Relaxed structures: Pnma Ni2Si(001) on P63/mcm Mn5Ge3(10-10)

2 cells of Ni2Si(001) on 1 of Mn5Ge3(10-10), with [100] along [0001]; the film is strained by +1.4% and −3.1% in the plane and +1.2% along its normal. The learned potential PET-MAD placed the film on the substrate, for up to three pairs of terminations. DFT then relaxed up to 6 Å on each side of the interface, with the rest of the substrate held and the rest of the film rigid, and the same atoms of each slab alone.

The interface (12 Ge, 20 Mn, 32 Ni and 16 Si atoms), relaxed in r2SCAN+rVV10:
80
Lattice="4.9807 0 0 0 7.1657 0 0 0 40.32" pbc="T T F"
Ge 1.245 2.168 7.347
Ge 3.736 4.997 7.347
Mn 0 0 7.729
Mn 2.49 0 7.729
Mn 3.736 2.718 8.3
Mn 1.245 4.447 8.3
Ge 3.736 0.754 9.798
Mn 1.245 1.853 9.798
Mn 3.736 5.312 9.798
Ge 1.245 6.412 9.798
Mn 3.736 2.718 11.295
Mn 1.245 4.447 11.295
Mn 0 0 11.866
Mn 2.49 0 11.866
Ge 1.245 2.168 12.248
Ge 3.736 4.997 12.248
Ge 3.746 1.416 13.559
Ge 1.226 5.751 13.577
Mn 2.494 3.587 13.919
Mn 0.005 3.579 14.001
Mn 1.26 0.873 14.492
Mn 3.713 6.302 14.485
Mn 3.8 1.655 16.023
Ge 1.359 2.793 16.016
Ge 3.637 4.383 15.999
Mn 1.235 5.549 16.072
Mn 1.418 0.927 17.737
Mn 3.743 6.266 17.672
Mn 0.007 3.644 17.837
Mn 2.507 3.568 18.185
Ge 3.946 1.47 18.482
Ge 1.215 5.628 18.581
Ni 4.151 4.858 19.939
Ni 0.195 7.155 19.941
Ni 0.459 2.668 19.958
Si 2.922 6.753 20.308
Si 3.017 2.961 20.44
Ni 1.607 4.856 20.924
Ni 1.77 1.232 21.28
Ni 4.174 1.309 21.768
Si 0.413 3.173 22.211
Si 0.417 6.559 22.2
Ni 2.797 6.561 22.621
Ni 2.744 3.124 22.675
Ni 1.105 4.862 23.513
Ni 1.01 1.266 23.556
Si 3.247 1.256 23.901
Si 3.379 4.851 23.923
Ni 4.603 3.061 24.507
Ni 4.605 6.636 24.509
Ni 2.107 3.058 25.173
Ni 2.111 6.641 25.164
Si 0.836 1.26 25.809
Si 0.836 4.842 25.809
Ni 3.535 1.275 26.183
Ni 3.535 4.858 26.183
Ni 0.193 3.064 27.055
Ni 0.193 6.647 27.055
Si 2.892 3.08 27.429
Si 2.892 6.663 27.429
Ni 1.624 1.284 28.082
Ni 1.624 4.867 28.082
Ni 4.122 1.284 28.653
Ni 4.122 4.867 28.653
Si 0.381 3.075 29.374
Si 0.381 6.658 29.374
Ni 2.698 3.076 29.694
Ni 2.698 6.659 29.694
Ni 1.065 1.284 30.568
Ni 1.065 4.867 30.568
Si 3.432 1.284 30.906
Si 3.432 4.867 30.906
Ni 4.692 3.076 31.774
Ni 4.692 6.659 31.774
Ni 2.167 3.076 32.127
Ni 2.167 6.659 32.127
Si 0.926 1.284 32.892
Si 0.926 4.867 32.892
Ni 3.558 1.284 33.092
Ni 3.558 4.867 33.092

The strained slab of Pnma Ni2Si(001) alone (32 Ni and 16 Si atoms), relaxed in r2SCAN+rVV10:
48
Lattice="4.9807 0 0 0 7.1657 0 0 0 26.88" pbc="T T F"
Ni 0.247 2.95 6.942
Ni 0.247 6.533 6.942
Si 2.905 2.95 7.17
Si 2.905 6.533 7.17
Ni 1.651 1.159 7.885
Ni 1.651 4.742 7.885
Ni 4.103 1.159 8.277
Ni 4.103 4.741 8.277
Si 0.426 2.95 9.126
Si 0.426 6.533 9.126
Ni 2.776 2.95 9.489
Ni 2.776 6.533 9.489
Ni 1.127 1.158 10.338
Ni 1.127 4.741 10.338
Si 3.413 1.159 10.703
Si 3.413 4.742 10.703
Ni 4.671 2.951 11.363
Ni 4.671 6.534 11.363
Ni 2.18 2.949 11.986
Ni 2.18 6.532 11.986
Si 0.92 1.153 12.632
Si 0.92 4.736 12.632
Ni 3.619 1.168 13.006
Ni 3.619 4.751 13.006
Ni 0.277 2.958 13.879
Ni 0.277 6.541 13.879
Si 2.976 2.974 14.252
Si 2.976 6.557 14.252
Ni 1.708 1.178 14.905
Ni 1.708 4.761 14.905
Ni 4.206 1.177 15.476
Ni 4.206 4.76 15.476
Si 0.465 2.969 16.198
Si 0.465 6.552 16.198
Ni 2.782 2.969 16.517
Ni 2.782 6.552 16.517
Ni 1.148 1.177 17.392
Ni 1.148 4.76 17.392
Si 3.516 1.178 17.73
Si 3.516 4.761 17.73
Ni 4.776 2.969 18.597
Ni 4.776 6.552 18.597
Ni 2.25 2.97 18.951
Ni 2.25 6.553 18.951
Si 1.01 1.178 19.716
Si 1.01 4.761 19.716
Ni 3.642 1.178 19.915
Ni 3.642 4.761 19.915

The interface (12 Ge, 20 Mn, 32 Ni and 16 Si atoms), relaxed in r2SCAN+rVV10:
80
Lattice="4.9807 0 0 0 7.1657 0 0 0 40.32" pbc="T T F"
Ge 1.245 2.168 7.277
Ge 3.736 4.997 7.277
Mn 0 0 7.659
Mn 2.49 0 7.659
Mn 3.736 2.718 8.23
Mn 1.245 4.447 8.23
Ge 3.736 0.754 9.728
Mn 1.245 1.853 9.728
Mn 3.736 5.312 9.728
Ge 1.245 6.412 9.728
Mn 3.736 2.718 11.225
Mn 1.245 4.447 11.225
Mn 0 0 11.796
Mn 2.49 0 11.796
Ge 1.245 2.168 12.178
Ge 3.736 4.997 12.178
Ge 3.736 1.413 13.517
Ge 1.236 5.764 13.47
Mn 0.002 3.572 13.895
Mn 2.486 3.576 13.893
Mn 3.712 6.291 14.403
Mn 1.255 0.883 14.476
Ge 3.661 4.359 15.93
Mn 1.181 5.471 15.883
Mn 3.792 1.732 16.015
Ge 1.312 2.841 16.009
Mn 3.915 6.36 17.347
Mn 1.285 1.018 17.687
Mn 0.02 3.833 17.903
Ge 1.613 5.776 18.295
Ge 3.806 1.339 18.542
Mn 2.455 3.369 18.989
Ni 0.049 6.753 19.773
Ni 0.026 2.876 20.032
Si 1.412 1.216 20.442
Si 1.029 4.834 20.536
Ni 3.572 4.832 20.738
Ni 3.55 1.22 20.934
Ni 1.903 3.078 21.714
Ni 1.895 6.579 21.712
Si 4.117 3.079 22.15
Si 4.181 6.586 22.07
Ni 0.464 1.26 22.722
Ni 0.461 4.835 22.826
Ni 2.942 1.26 23.389
Ni 2.955 4.845 23.363
Si 1.676 3.048 24.016
Si 1.667 6.638 24.007
Ni 4.393 3.055 24.406
Ni 4.383 6.637 24.38
Ni 1.074 1.258 25.267
Ni 1.083 4.848 25.282
Si 3.782 1.264 25.638
Si 3.782 4.847 25.638
Ni 2.514 3.051 26.291
Ni 2.514 6.634 26.291
Ni 0.022 3.053 26.905
Ni 0.022 6.636 26.905
Si 1.29 1.265 27.559
Si 1.29 4.848 27.559
Ni 3.573 1.249 27.931
Ni 3.573 4.832 27.931
Ni 1.942 3.05 28.798
Ni 1.942 6.633 28.798
Si 4.232 3.045 29.179
Si 4.232 6.628 29.179
Ni 0.524 1.256 29.83
Ni 0.524 4.839 29.83
Ni 3.025 1.255 30.38
Ni 3.025 4.838 30.38
Si 1.729 3.048 31.084
Si 1.729 6.631 31.084
Ni 4.467 3.047 31.485
Ni 4.467 6.63 31.485
Ni 1.072 1.256 32.327
Ni 1.072 4.839 32.327
Si 3.758 1.257 32.7
Si 3.758 4.84 32.7
Ni 2.542 3.049 33.177
Ni 2.542 6.632 33.177

The strained slab of Pnma Ni2Si(001) alone (32 Ni and 16 Si atoms), relaxed in r2SCAN+rVV10:
48
Lattice="4.9807 0 0 0 7.1657 0 0 0 26.88" pbc="T T F"
Ni 4.566 2.711 6.865
Ni 4.566 6.294 6.865
Si 0.833 0.92 7.276
Si 0.833 4.503 7.276
Ni 3.096 0.919 7.698
Ni 3.096 4.502 7.698
Ni 1.512 2.711 8.541
Ni 1.512 6.294 8.542
Si 3.75 2.711 8.946
Si 3.751 6.294 8.946
Ni 0.079 0.919 9.62
Ni 0.079 4.502 9.62
Ni 2.556 0.919 10.205
Ni 2.556 4.502 10.205
Si 1.263 2.71 10.836
Si 1.263 6.293 10.836
Ni 3.974 2.711 11.232
Ni 3.974 6.294 11.232
Ni 0.66 0.918 12.107
Ni 0.66 4.501 12.107
Si 3.365 0.92 12.475
Si 3.365 4.503 12.475
Ni 2.096 2.707 13.128
Ni 2.096 6.289 13.128
Ni 4.585 2.708 13.742
Ni 4.585 6.291 13.742
Si 0.872 0.921 14.396
Si 0.872 4.504 14.396
Ni 3.155 0.905 14.769
Ni 3.155 4.488 14.769
Ni 1.524 2.706 15.635
Ni 1.524 6.289 15.635
Si 3.814 2.701 16.016
Si 3.814 6.283 16.016
Ni 0.107 0.912 16.668
Ni 0.107 4.495 16.668
Ni 2.607 0.911 17.217
Ni 2.607 4.494 17.217
Si 1.311 2.703 17.921
Si 1.311 6.286 17.921
Ni 4.049 2.703 18.322
Ni 4.049 6.286 18.322
Ni 0.654 0.912 19.164
Ni 0.654 4.495 19.164
Si 3.34 0.913 19.537
Si 3.34 4.496 19.537
Ni 2.124 2.704 20.015
Ni 2.124 6.287 20.015

The interface (12 Ge, 20 Mn, 32 Ni and 16 Si atoms), relaxed in r2SCAN+rVV10:
80
Lattice="4.9807 0 0 0 7.1657 0 0 0 40.32" pbc="T T F"
Ge 1.245 2.168 7.295
Ge 3.736 4.997 7.295
Mn 0 0 7.677
Mn 2.49 0 7.677
Mn 3.736 2.718 8.248
Mn 1.245 4.447 8.248
Ge 3.736 0.754 9.746
Mn 1.245 1.853 9.746
Mn 3.736 5.312 9.746
Ge 1.245 6.412 9.746
Mn 3.736 2.718 11.243
Mn 1.245 4.447 11.243
Mn 0 0 11.814
Mn 2.49 0 11.814
Ge 1.245 2.168 12.196
Ge 3.736 4.997 12.196
Ge 3.73 1.408 13.491
Ge 1.238 5.753 13.511
Mn 0.001 3.58 13.901
Mn 2.491 3.591 13.899
Mn 1.238 0.873 14.445
Mn 3.735 6.282 14.457
Mn 3.747 1.673 15.921
Ge 1.24 2.832 15.961
Ge 3.762 4.334 15.986
Mn 1.246 5.47 15.975
Mn 1.28 0.859 17.471
Mn 3.737 6.217 17.577
Mn 2.52 3.567 18.023
Mn 0.029 3.568 18.116
Ge 3.765 1.417 18.329
Ge 1.257 5.66 18.473
Ni 2.42 0.063 19.733
Si 1.39 2.482 19.886
Si 4.519 6.346 20.188
Ni 3.848 2.687 20.284
Ni 0.613 4.487 20.928
Ni 0.563 0.907 21.213
Si 3.322 4.519 21.5
Si 3.274 0.929 21.628
Ni 2.006 2.768 22.159
Ni 2.01 6.244 22.16
Ni 4.496 6.298 22.741
Ni 4.509 2.702 22.798
Si 0.809 4.51 23.335
Si 0.806 0.91 23.471
Ni 3.097 4.519 23.804
Ni 3.06 0.916 23.853
Ni 1.393 2.742 24.669
Ni 1.396 6.266 24.68
Si 3.666 2.726 25.061
Si 3.673 6.293 25.071
Ni 4.947 0.928 25.708
Ni 4.947 4.51 25.708
Ni 2.457 0.926 26.32
Ni 2.457 4.509 26.32
Si 1.187 2.713 26.974
Si 1.187 6.296 26.974
Ni 3.886 2.728 27.348
Ni 3.886 6.311 27.348
Ni 0.523 0.927 28.207
Ni 0.523 4.51 28.207
Si 3.217 0.934 28.577
Si 3.217 4.517 28.577
Ni 1.931 2.723 29.242
Ni 1.931 6.306 29.242
Ni 4.424 2.723 29.836
Ni 4.424 6.306 29.836
Si 0.727 0.933 30.491
Si 0.727 4.515 30.491
Ni 2.996 0.932 30.823
Ni 2.996 4.514 30.823
Ni 1.323 2.725 31.746
Ni 1.323 6.307 31.746
Si 3.559 2.725 32.319
Si 3.559 6.308 32.319
Ni 4.875 0.934 32.613
Ni 4.875 4.517 32.613
Ni 2.335 0.934 33.111
Ni 2.335 4.517 33.111

The strained slab of Pnma Ni2Si(001) alone (32 Ni and 16 Si atoms), relaxed in r2SCAN+rVV10:
48
Lattice="4.9807 0 0 0 7.1657 0 0 0 26.88" pbc="T T F"
Si 1.436 2.671 6.85
Si 1.436 6.253 6.85
Ni 3.926 2.671 7.176
Ni 3.926 6.253 7.176
Ni 0.587 0.879 7.984
Ni 0.587 4.462 7.984
Si 3.276 0.879 8.321
Si 3.276 4.462 8.321
Ni 2.049 2.67 9.076
Ni 2.049 6.253 9.076
Ni 4.556 2.67 9.652
Ni 4.556 6.253 9.652
Si 0.849 0.879 10.285
Si 0.849 4.462 10.285
Ni 3.136 0.879 10.649
Ni 3.136 4.462 10.649
Ni 1.461 2.67 11.552
Ni 1.461 6.253 11.552
Si 3.728 2.671 11.912
Si 3.728 6.253 11.912
Ni 0.025 0.88 12.566
Ni 0.025 4.463 12.566
Ni 2.516 0.879 13.178
Ni 2.516 4.462 13.178
Si 1.246 2.665 13.833
Si 1.246 6.248 13.833
Ni 3.945 2.681 14.206
Ni 3.945 6.263 14.206
Ni 0.581 0.88 15.065
Ni 0.581 4.463 15.065
Si 3.275 0.887 15.436
Si 3.275 4.47 15.436
Ni 1.99 2.676 16.101
Ni 1.99 6.258 16.101
Ni 4.483 2.675 16.695
Ni 4.483 6.258 16.695
Si 0.785 0.885 17.35
Si 0.785 4.468 17.35
Ni 3.054 0.884 17.681
Ni 3.054 4.467 17.681
Ni 1.381 2.677 18.604
Ni 1.381 6.26 18.604
Si 3.618 2.678 19.177
Si 3.618 6.261 19.177
Ni 4.934 0.886 19.472
Ni 4.934 4.469 19.472
Ni 2.394 0.886 19.97
Ni 2.394 4.469 19.97
